Relaxed structures: Hg2SiTe4

In Hg2SiTe4, one Hg atom in 10 (site 2 of 2) was replaced by Zn, Cd or Au. All runs used one cell of 35 atoms, in which the atoms and the lattice relaxed.

Hg2SiTe4 (I-4), relaxed in r2SCAN+rVV10:
{"group": "I-4", "cell": {"a": 6.092, "c": 12.087}, "sites": [["Hg", "2a", 0, 0, 0], ["Hg", "2d", 0, 0.5, 0.75], ["Si", "2b", 0, 0, 0.5], ["Te", "8g", 0.1933, 0.2588, 0.3684]]}

Zn substituting for Hg (site 2 of 2) in Hg2SiTe4 (I-4), 1 in 10, relaxed in r2SCAN:
{"group": "I-4", "cell": {"a": 13.705, "c": 12.182}, "sites": [["Hg", "2c", 0, 0.5, 0.25], ["Hg", "8g", 0.0983, 0.7, 0.9994], ["Hg", "8g", 0.1001, 0.1982, 0.745], ["Si", "2d", 0, 0.5, 0.75], ["Si", "8g", 0.1009, 0.1978, 0.2534], ["Te", "8g", 0.026, 0.3591, 0.6182], ["Te", "8g", 0.0372, 0.836, 0.3882], ["Te", "8g", 0.0575, 0.8729, 0.8787], ["Te", "8g", 0.0735, 0.3394, 0.1233], ["Te", "8g", 0.229, 0.7556, 0.6205], ["Zn", "2b", 0, 0, 0.5]]}

Zn substituting for Hg (site 2 of 2) in Hg2SiTe4 (I-4), 1 in 10, relaxed in PBEsol:
{"group": "I-4", "cell": {"a": 13.498, "c": 11.933}, "sites": [["Hg", "2c", 0, 0.5, 0.25], ["Hg", "8g", 0.0985, 0.6997, 0], ["Hg", "8g", 0.0997, 0.1983, 0.7455], ["Si", "2d", 0, 0.5, 0.75], ["Si", "8g", 0.101, 0.198, 0.2528], ["Te", "8g", 0.0228, 0.3569, 0.6145], ["Te", "8g", 0.0393, 0.8329, 0.3912], ["Te", "8g", 0.0556, 0.8761, 0.883], ["Te", "8g", 0.0772, 0.342, 0.1192], ["Te", "8g", 0.2256, 0.7535, 0.617], ["Zn", "2b", 0, 0, 0.5]]}

Zn substituting for Hg (site 2 of 2) in Hg2SiTe4 (I-4), 1 in 10, relaxed in r2SCAN+rVV10:
{"group": "I-4", "cell": {"a": 13.598, "c": 12.015}, "sites": [["Hg", "2c", 0, 0.5, 0.25], ["Hg", "8g", 0.098, 0.6998, 0], ["Hg", "8g", 0.1001, 0.1984, 0.7451], ["Si", "2d", 0, 0.5, 0.75], ["Si", "8g", 0.1011, 0.1979, 0.2531], ["Te", "8g", 0.0246, 0.3583, 0.6164], ["Te", "8g", 0.0379, 0.8346, 0.3896], ["Te", "8g", 0.0567, 0.8743, 0.8807], ["Te", "8g", 0.0758, 0.3406, 0.1215], ["Te", "8g", 0.2275, 0.7547, 0.6186], ["Zn", "2b", 0, 0, 0.5]]}

Cd substituting for Hg (site 2 of 2) in Hg2SiTe4 (I-4), 1 in 10, relaxed in r2SCAN:
{"group": "I-4", "cell": {"a": 13.732, "c": 12.272}, "sites": [["Cd", "2b", 0, 0, 0.5], ["Hg", "2c", 0, 0.5, 0.25], ["Hg", "8g", 0.0997, 0.2003, 0.7501], ["Hg", "8g", 0.1002, 0.7, 0.0004], ["Si", "2d", 0, 0.5, 0.75], ["Si", "8g", 0.1, 0.1999, 0.2498], ["Te", "8g", 0.0272, 0.3589, 0.6202], ["Te", "8g", 0.041, 0.8279, 0.3794], ["Te", "8g", 0.0588, 0.8726, 0.88], ["Te", "8g", 0.0726, 0.3411, 0.1204], ["Te", "8g", 0.2271, 0.7586, 0.6206]]}

Cd substituting for Hg (site 2 of 2) in Hg2SiTe4 (I-4), 1 in 10, relaxed in PBEsol:
{"group": "I-4", "cell": {"a": 13.529, "c": 11.997}, "sites": [["Cd", "2b", 0, 0, 0.5], ["Hg", "2c", 0, 0.5, 0.25], ["Hg", "8g", 0.0996, 0.2002, 0.7499], ["Hg", "8g", 0.1003, 0.7, 0.0004], ["Si", "2d", 0, 0.5, 0.75], ["Si", "8g", 0.1001, 0.1999, 0.2499], ["Te", "8g", 0.0238, 0.3566, 0.6163], ["Te", "8g", 0.0431, 0.8246, 0.3834], ["Te", "8g", 0.0566, 0.876, 0.8838], ["Te", "8g", 0.0758, 0.3432, 0.1165], ["Te", "8g", 0.2238, 0.7562, 0.6169]]}

Cd substituting for Hg (site 2 of 2) in Hg2SiTe4 (I-4), 1 in 10, relaxed in r2SCAN+rVV10:
{"group": "I-4", "cell": {"a": 13.63, "c": 12.085}, "sites": [["Cd", "2b", 0, 0, 0.5], ["Hg", "2c", 0, 0.5, 0.25], ["Hg", "8g", 0.0997, 0.2003, 0.7502], ["Hg", "8g", 0.1002, 0.6999, 0.0004], ["Si", "2d", 0, 0.5, 0.75], ["Si", "8g", 0.1001, 0.1999, 0.2498], ["Te", "8g", 0.0255, 0.3579, 0.6183], ["Te", "8g", 0.0419, 0.8263, 0.3813], ["Te", "8g", 0.0579, 0.8742, 0.8819], ["Te", "8g", 0.0742, 0.342, 0.1184], ["Te", "8g", 0.2255, 0.7577, 0.6188]]}

Au substituting for Hg (site 2 of 2) in Hg2SiTe4 (I-4), 1 in 10, relaxed in r2SCAN:
{"group": "I-4", "cell": {"a": 13.654, "c": 12.271}, "sites": [["Au", "2b", 0, 0, 0.5], ["Hg", "2c", 0, 0.5, 0.25], ["Hg", "8g", 0.0978, 0.6985, 0.9986], ["Hg", "8g", 0.1018, 0.1972, 0.7488], ["Si", "2d", 0, 0.5, 0.75], ["Si", "8g", 0.0999, 0.1997, 0.251], ["Te", "8g", 0.0257, 0.3574, 0.6207], ["Te", "8g", 0.0388, 0.8334, 0.3836], ["Te", "8g", 0.0583, 0.8731, 0.8797], ["Te", "8g", 0.0755, 0.3425, 0.1208], ["Te", "8g", 0.2287, 0.7584, 0.6196]]}

Au substituting for Hg (site 2 of 2) in Hg2SiTe4 (I-4), 1 in 10, relaxed in PBEsol:
{"group": "I-4", "cell": {"a": 13.467, "c": 11.957}, "sites": [["Au", "2b", 0, 0, 0.5], ["Hg", "2c", 0, 0.5, 0.25], ["Hg", "8g", 0.0978, 0.6992, 0.0008], ["Hg", "8g", 0.1016, 0.1975, 0.7481], ["Si", "2d", 0, 0.5, 0.75], ["Si", "8g", 0.0997, 0.1994, 0.2516], ["Te", "8g", 0.0234, 0.3557, 0.6161], ["Te", "8g", 0.0414, 0.8299, 0.3886], ["Te", "8g", 0.0559, 0.876, 0.8834], ["Te", "8g", 0.0793, 0.3446, 0.1173], ["Te", "8g", 0.2245, 0.7556, 0.6157]]}

Au substituting for Hg (site 2 of 2) in Hg2SiTe4 (I-4), 1 in 10, relaxed in r2SCAN+rVV10:
{"group": "I-4", "cell": {"a": 13.563, "c": 12.053}, "sites": [["Au", "2b", 0, 0, 0.5], ["Hg", "2c", 0, 0.5, 0.25], ["Hg", "8g", 0.0976, 0.699, 0.0002], ["Hg", "8g", 0.1018, 0.197, 0.748], ["Si", "2d", 0, 0.5, 0.75], ["Si", "8g", 0.1, 0.1994, 0.2516], ["Te", "8g", 0.025, 0.3568, 0.6183], ["Te", "8g", 0.0398, 0.8312, 0.3865], ["Te", "8g", 0.0573, 0.8744, 0.8813], ["Te", "8g", 0.0776, 0.3433, 0.1193], ["Te", "8g", 0.2266, 0.7567, 0.6176]]}
